Relaxed structures: P213 RhSi(110) on Pbcn Mo2C(010)

3 cells of RhSi(110) on 4 of Mo2C(010), with [001] along [100]; the film is strained by +5.0% and +0.9% in the plane and −0.6% along its normal. The learned potential PET-MAD placed the film on the substrate, for up to three pairs of terminations. DFT then relaxed up to 6 Å on each side of the interface, with the rest of the substrate held and the rest of the film rigid, and the same atoms of each slab alone.

The interface (32 C, 64 Mo, 48 Rh and 48 Si atoms), relaxed in r2SCAN+rVV10:
192
Lattice="4.7209 0 0 0 20.829 0 0 0 38.4" pbc="T T F"
C 2.359 3.9 7.098
C 2.359 9.107 7.098
C 2.359 14.315 7.098
C 2.359 19.522 7.098
Mo 3.609 0.239 7.431
Mo 1.107 2.352 7.433
Mo 3.609 5.447 7.431
Mo 1.107 7.559 7.433
Mo 3.609 10.654 7.431
Mo 1.107 12.766 7.433
Mo 3.609 15.861 7.431
Mo 1.107 17.974 7.433
C 2.36 1.297 8.629
Mo 3.623 3.008 8.645
Mo 1.098 4.793 8.645
C 2.36 6.504 8.629
Mo 3.623 8.215 8.645
Mo 1.098 10.001 8.645
C 2.36 11.711 8.629
Mo 3.623 13.423 8.645
Mo 1.098 15.208 8.645
C 2.36 16.919 8.629
Mo 3.623 18.63 8.645
Mo 1.098 20.415 8.645
Mo 3.509 0.425 10.221
Mo 1.21 2.175 10.22
C 0 3.903 10.229
Mo 3.509 5.632 10.221
Mo 1.21 7.382 10.22
C 0 9.111 10.229
Mo 3.509 10.839 10.221
Mo 1.21 12.59 10.22
C 0 14.318 10.229
Mo 3.509 16.047 10.221
Mo 1.21 17.797 10.22
C 0 19.525 10.229
C 0 1.301 11.689
Mo 3.513 3.016 11.687
Mo 1.206 4.793 11.69
C 0 6.508 11.689
Mo 3.513 8.223 11.687
Mo 1.206 10.001 11.69
C 0 11.716 11.689
Mo 3.513 13.43 11.687
Mo 1.206 15.208 11.69
C 0 16.923 11.689
Mo 3.513 18.637 11.687
Mo 1.206 20.415 11.69
Mo 3.572 0.416 13.245
Mo 1.152 2.183 13.236
C 2.361 3.893 13.227
Mo 3.561 5.616 13.22
Mo 1.139 7.4 13.219
C 2.349 9.123 13.229
Mo 3.566 10.824 13.24
Mo 1.156 12.605 13.248
C 2.367 14.31 13.237
Mo 3.567 16.03 13.237
Mo 1.152 17.816 13.239
C 2.358 19.535 13.224
Mo 3.566 8.21 14.646
C 2.344 1.323 14.723
Mo 3.578 3.035 14.696
Mo 1.119 4.767 14.657
C 2.335 6.497 14.687
Mo 1.139 9.998 14.726
C 2.376 11.701 14.722
Mo 1.147 15.198 14.707
C 2.39 16.906 14.711
Mo 3.562 18.652 14.704
Mo 1.138 20.427 14.679
Mo 3.56 13.441 14.751
Mo 3.515 0.464 16.243
Mo 3.481 5.605 16.204
Mo 1.171 7.401 16.174
Mo 1.199 12.556 16.227
Mo 1.186 17.809 16.17
C 0 19.568 16.221
Mo 1.248 2.188 16.317
C 4.72 3.892 16.307
C 4.655 9.087 16.257
Mo 3.532 10.838 16.292
C 0.025 14.34 16.299
Mo 3.54 16.088 16.301
Mo 1.245 4.976 17.52
Mo 3.409 8.081 17.53
Mo 1.282 15.318 17.61
Mo 3.44 18.756 17.623
Mo 1.213 20.456 17.644
Mo 3.523 2.932 17.676
C 4.68 6.496 17.748
Mo 3.585 13.346 17.704
C 0.007 1.318 17.816
Mo 1.109 9.891 17.782
C 4.673 16.96 17.789
C 4.697 11.614 17.875
Si 1.571 12.307 18.773
Si 1.254 17.924 18.827
Rh 3.337 10.615 19.207
Rh 3.299 16.815 19.448
Si 0.997 3.694 19.504
Si 4.647 0.79 19.631
Si 0.082 8.448 19.585
Si 4.657 14.791 19.645
Rh 0.033 6.094 19.893
Rh 2.406 0.015 20.13
Rh 2.401 7.865 20.186
Rh 2.305 14.265 20.152
Rh 0.043 19.264 20.303
Rh 3.397 3.62 20.396
Si 2.342 5.611 20.465
Rh 0.064 12.641 20.572
Rh 1.023 10.06 21.048
Si 2.486 18.623 21.012
Si 2.481 11.984 21.138
Rh 0.952 16.615 21.094
Rh 0.976 2.232 21.227
Si 3.389 9.447 21.566
Si 3.269 1.653 21.724
Si 3.241 15.931 21.73
Si 0.903 7.144 22.067
Si 0.962 20.813 22.09
Si 0.927 14.228 22.163
Rh 3.439 6.208 22.549
Si 4.676 4.096 22.63
Si 0.072 18.174 22.699
Rh 3.409 20.158 22.696
Si 0.061 11.403 22.806
Rh 3.324 13.529 22.77
Rh 2.354 10.687 23.449
Rh 2.329 17.578 23.419
Rh 2.224 3.623 23.453
Rh 4.688 8.875 23.555
Rh 4.665 1.871 23.714
Rh 0.015 15.89 23.67
Si 2.393 1.325 24.321
Rh 1.039 6.251 24.338
Si 2.393 8.268 24.321
Rh 1.039 13.194 24.338
Si 2.393 15.211 24.321
Rh 1.039 20.137 24.338
Si 3.243 5.399 24.904
Si 3.243 12.342 24.904
Si 3.243 19.285 24.904
Si 0.879 3.681 25.396
Si 0.879 10.624 25.396
Si 0.879 17.567 25.396
Si 0.033 0.812 25.979
Rh 3.397 2.83 25.964
Si 0.033 7.755 25.979
Rh 3.397 9.773 25.964
Si 0.033 14.698 25.979
Rh 3.397 16.716 25.964
Rh 2.273 0.224 26.72
Rh 2.273 7.167 26.72
Rh 2.273 14.11 26.72
Rh 4.63 5.411 26.79
Rh 4.63 12.354 26.79
Rh 4.63 19.297 26.79
Rh 1.031 2.792 27.61
Si 2.404 4.74 27.572
Rh 1.031 9.735 27.61
Si 2.404 11.683 27.572
Rh 1.031 16.678 27.61
Si 2.404 18.626 27.572
Si 3.256 1.946 28.187
Si 3.256 8.889 28.187
Si 3.256 15.832 28.187
Si 0.885 6.937 28.659
Si 0.885 13.88 28.659
Si 0.885 20.823 28.659
Rh 3.358 6.206 29.152
Rh 3.358 13.149 29.152
Rh 3.358 20.092 29.152
Si 0.097 4.076 29.539
Si 0.097 11.019 29.539
Si 0.097 17.962 29.539
Rh 4.676 1.697 30.047
Rh 2.428 3.518 30.015
Rh 4.676 8.64 30.047
Rh 2.428 10.461 30.015
Rh 4.676 15.583 30.047
Rh 2.428 17.404 30.015
Si 2.348 1.151 30.64
Si 2.348 8.094 30.64
Si 2.348 15.037 30.64
Rh 1.043 5.973 30.809
Rh 1.043 12.916 30.809
Rh 1.043 19.859 30.809
Si 3.378 5.325 31.334
Si 3.378 12.268 31.334
Si 3.378 19.211 31.334

The strained slab of P213 RhSi(110) alone (48 Rh and 48 Si atoms), relaxed in r2SCAN+rVV10:
96
Lattice="4.7209 0 0 0 20.829 0 0 0 25.6" pbc="T T F"
Si 0.975 3.755 6.637
Si 0.975 10.698 6.637
Si 0.975 17.641 6.637
Rh 3.344 3.142 7.173
Rh 3.344 10.085 7.173
Rh 3.344 17.027 7.173
Si 4.692 0.997 7.268
Si 4.692 7.94 7.268
Si 4.692 14.883 7.268
Rh 2.303 0.477 7.913
Rh 2.303 7.42 7.913
Rh 2.303 14.364 7.913
Rh 0.058 5.587 7.965
Rh 0.058 12.53 7.964
Rh 0.058 19.473 7.964
Si 2.437 5.047 8.407
Si 2.437 11.99 8.407
Si 2.437 18.933 8.407
Rh 0.967 2.867 8.832
Rh 0.967 9.81 8.832
Rh 0.967 16.753 8.832
Si 3.265 2.144 9.309
Si 3.265 9.087 9.309
Si 3.265 16.03 9.309
Si 0.868 0.234 9.756
Si 0.868 7.177 9.756
Si 0.868 14.12 9.756
Rh 3.372 6.34 10.344
Rh 3.372 13.283 10.344
Rh 3.372 20.226 10.344
Si 0.047 4.387 10.389
Si 0.047 11.33 10.389
Si 0.047 18.273 10.389
Rh 2.295 3.692 11.142
Rh 2.295 10.635 11.142
Rh 2.295 17.578 11.142
Rh 4.668 1.954 11.282
Rh 4.668 8.897 11.282
Rh 4.668 15.84 11.282
Si 2.386 1.345 11.972
Rh 1.033 6.27 11.988
Si 2.386 8.288 11.972
Rh 1.033 13.213 11.988
Si 2.386 15.231 11.972
Rh 1.033 20.156 11.988
Si 3.237 5.418 12.555
Si 3.237 12.361 12.555
Si 3.237 19.304 12.555
Si 0.873 3.7 13.046
Si 0.873 10.643 13.046
Si 0.873 17.586 13.046
Si 0.026 0.831 13.629
Rh 3.391 2.849 13.614
Si 0.026 7.774 13.629
Rh 3.391 9.792 13.614
Si 0.026 14.717 13.629
Rh 3.391 16.735 13.614
Rh 2.267 0.243 14.371
Rh 4.624 5.43 14.441
Rh 2.267 7.186 14.371
Rh 4.624 12.373 14.441
Rh 2.267 14.129 14.371
Rh 4.624 19.316 14.441
Si 2.398 4.76 15.223
Si 2.398 11.703 15.223
Si 2.398 18.646 15.223
Rh 1.025 2.812 15.26
Rh 1.025 9.755 15.26
Rh 1.025 16.698 15.26
Si 3.25 1.966 15.838
Si 3.25 8.909 15.838
Si 3.25 15.852 15.838
Si 0.879 0.013 16.31
Si 0.879 6.956 16.31
Si 0.879 13.899 16.31
Rh 3.352 6.225 16.803
Rh 3.352 13.168 16.803
Rh 3.352 20.111 16.803
Si 0.09 4.095 17.19
Si 0.09 11.038 17.19
Si 0.09 17.981 17.19
Rh 4.669 1.716 17.698
Rh 2.421 3.538 17.666
Rh 4.669 8.659 17.698
Rh 2.421 10.481 17.666
Rh 4.669 15.602 17.698
Rh 2.421 17.424 17.666
Si 2.342 1.17 18.29
Si 2.342 8.113 18.29
Si 2.342 15.056 18.29
Rh 1.037 5.993 18.46
Rh 1.037 12.936 18.46
Rh 1.037 19.879 18.46
Si 3.372 5.345 18.984
Si 3.372 12.288 18.984
Si 3.372 19.231 18.984

The interface (32 C, 64 Mo, 48 Rh and 48 Si atoms), relaxed in r2SCAN+rVV10:
192
Lattice="4.7209 0 0 0 20.829 0 0 0 38.4" pbc="T T F"
C 2.359 1.304 7.113
C 2.359 6.511 7.113
C 2.359 11.718 7.113
C 2.359 16.925 7.113
Mo 3.339 3.021 7.335
Mo 1.391 4.79 7.336
Mo 3.339 8.228 7.335
Mo 1.391 9.997 7.336
Mo 3.339 13.435 7.335
Mo 1.391 15.204 7.336
Mo 3.339 18.642 7.335
Mo 1.391 20.411 7.336
C 0.002 3.905 8.643
C 0.002 9.113 8.643
C 0.002 14.32 8.643
C 0.002 19.527 8.643
Mo 3.511 0.409 8.707
Mo 1.208 2.192 8.708
Mo 3.511 5.616 8.707
Mo 1.208 7.399 8.708
Mo 3.511 10.823 8.707
Mo 1.208 12.607 8.708
Mo 3.511 16.031 8.707
Mo 1.208 17.814 8.708
C 4.72 1.301 10.189
Mo 3.523 3.012 10.161
Mo 1.195 4.797 10.164
C 4.72 6.508 10.189
Mo 3.523 8.219 10.161
Mo 1.195 10.004 10.164
C 4.72 11.715 10.189
Mo 3.523 13.427 10.161
Mo 1.195 15.211 10.164
C 4.72 16.923 10.189
Mo 3.523 18.634 10.161
Mo 1.195 20.419 10.164
Mo 3.566 0.409 11.707
Mo 1.155 2.193 11.707
C 2.361 3.904 11.699
Mo 3.566 5.616 11.707
Mo 1.155 7.4 11.707
C 2.361 9.112 11.699
Mo 3.566 10.823 11.707
Mo 1.155 12.608 11.707
C 2.361 14.319 11.699
Mo 3.566 16.031 11.707
Mo 1.155 17.815 11.707
C 2.361 19.526 11.699
C 2.362 1.314 13.17
Mo 3.569 3.041 13.179
Mo 1.174 4.8 13.185
C 2.357 6.515 13.189
Mo 3.561 8.216 13.182
Mo 1.17 9.996 13.202
C 2.359 11.717 13.186
Mo 3.557 13.43 13.198
Mo 1.167 15.185 13.212
C 2.362 16.91 13.187
Mo 3.554 18.634 13.187
Mo 1.159 20.409 13.167
Mo 3.499 0.413 14.705
Mo 1.216 2.22 14.7
C 0.032 3.946 14.711
Mo 3.531 5.649 14.731
C 4.699 9.082 14.701
Mo 3.515 10.816 14.723
Mo 1.205 12.599 14.746
C 4.692 14.302 14.745
Mo 1.206 17.787 14.723
C 4.713 19.516 14.671
Mo 1.211 7.381 14.766
Mo 3.499 16.018 14.757
C 0.003 1.325 16.127
Mo 3.516 3.074 16.136
Mo 1.195 20.403 16.114
Mo 3.517 8.205 16.217
Mo 1.185 9.949 16.163
C 0.012 11.683 16.224
Mo 1.196 15.214 16.175
Mo 3.509 18.683 16.172
Mo 1.206 4.808 16.256
C 0.059 6.573 16.304
Mo 3.537 13.445 16.347
C 4.681 16.941 16.259
Mo 3.451 0.537 17.575
Mo 1.288 2.028 17.627
Mo 3.498 5.561 17.615
Mo 3.455 10.76 17.593
Mo 1.272 17.833 17.618
Mo 1.275 12.353 17.749
Mo 3.473 16.048 17.736
C 2.387 19.573 17.747
C 2.33 9.107 17.77
C 2.279 3.833 17.891
Mo 1.218 7.477 17.889
C 2.344 14.226 17.855
Si 0.661 14.628 18.605
Si 3.961 3.152 18.701
Si 1.012 20.545 18.825
Si 0.934 5.083 18.919
Rh 3.568 13.204 19.262
Rh 3.543 19.563 19.523
Si 0.124 10.993 19.617
Si 4.603 17.528 19.595
Rh 3.451 6.448 19.86
Rh 2.426 10.416 20.145
Rh 4.63 1.461 20.227
Rh 2.067 3.39 20.178
Rh 2.221 17.139 20.204
Rh 0.1 8.708 20.34
Rh 0.015 15.43 20.605
Si 2.362 1.005 20.861
Si 2.309 8.148 20.923
Rh 1.091 12.795 21.012
Rh 1.103 5.94 21.112
Si 2.43 14.856 21.055
Rh 1.122 19.799 21.097
Si 3.359 12.114 21.534
Si 3.242 4.935 21.661
Si 3.225 18.854 21.747
Si 0.802 3.301 22.103
Si 0.924 10.277 22.085
Si 0.909 17.209 22.157
Rh 3.345 2.49 22.614
Si 0.061 0.476 22.663
Si 0.044 7.451 22.664
Rh 3.367 9.471 22.676
Rh 3.343 16.504 22.748
Si 0.067 14.343 22.773
Rh 2.334 13.723 23.42
Rh 2.301 6.785 23.469
Rh 2.32 20.674 23.452
Rh 4.665 5.061 23.574
Rh 4.685 11.991 23.558
Rh 0.003 18.97 23.608
Rh 1.037 2.403 24.316
Si 2.39 4.42 24.299
Rh 1.037 9.346 24.316
Si 2.39 11.364 24.299
Rh 1.037 16.289 24.316
Si 2.39 18.307 24.299
Si 3.241 1.551 24.882
Si 3.241 8.494 24.882
Si 3.241 15.437 24.882
Si 0.877 6.776 25.374
Si 0.877 13.719 25.374
Si 0.877 20.662 25.374
Rh 3.395 5.925 25.942
Rh 3.395 12.868 25.942
Rh 3.395 19.811 25.942
Si 0.03 3.907 25.957
Si 0.03 10.85 25.957
Si 0.03 17.793 25.957
Rh 2.271 3.319 26.698
Rh 2.271 10.262 26.698
Rh 2.271 17.205 26.698
Rh 4.628 1.563 26.768
Rh 4.628 8.506 26.768
Rh 4.628 15.449 26.768
Si 2.401 0.893 27.55
Rh 1.029 5.887 27.587
Si 2.401 7.836 27.55
Rh 1.029 12.831 27.587
Si 2.401 14.779 27.55
Rh 1.029 19.773 27.587
Si 3.254 5.042 28.165
Si 3.254 11.985 28.165
Si 3.254 18.928 28.165
Si 0.883 3.089 28.637
Si 0.883 10.032 28.637
Si 0.883 16.975 28.637
Rh 3.356 2.358 29.13
Rh 3.356 9.301 29.13
Rh 3.356 16.244 29.13
Si 0.094 0.228 29.517
Si 0.094 7.171 29.517
Si 0.094 14.114 29.517
Rh 4.673 4.792 30.025
Rh 2.425 6.614 29.993
Rh 4.673 11.735 30.025
Rh 2.425 13.557 29.993
Rh 4.673 18.678 30.025
Rh 2.425 20.5 29.993
Si 2.346 4.246 30.617
Si 2.346 11.189 30.617
Si 2.346 18.132 30.617
Rh 1.04 2.125 30.787
Rh 1.04 9.069 30.787
Rh 1.04 16.012 30.787
Si 3.376 1.478 31.312
Si 3.376 8.421 31.312
Si 3.376 15.364 31.312
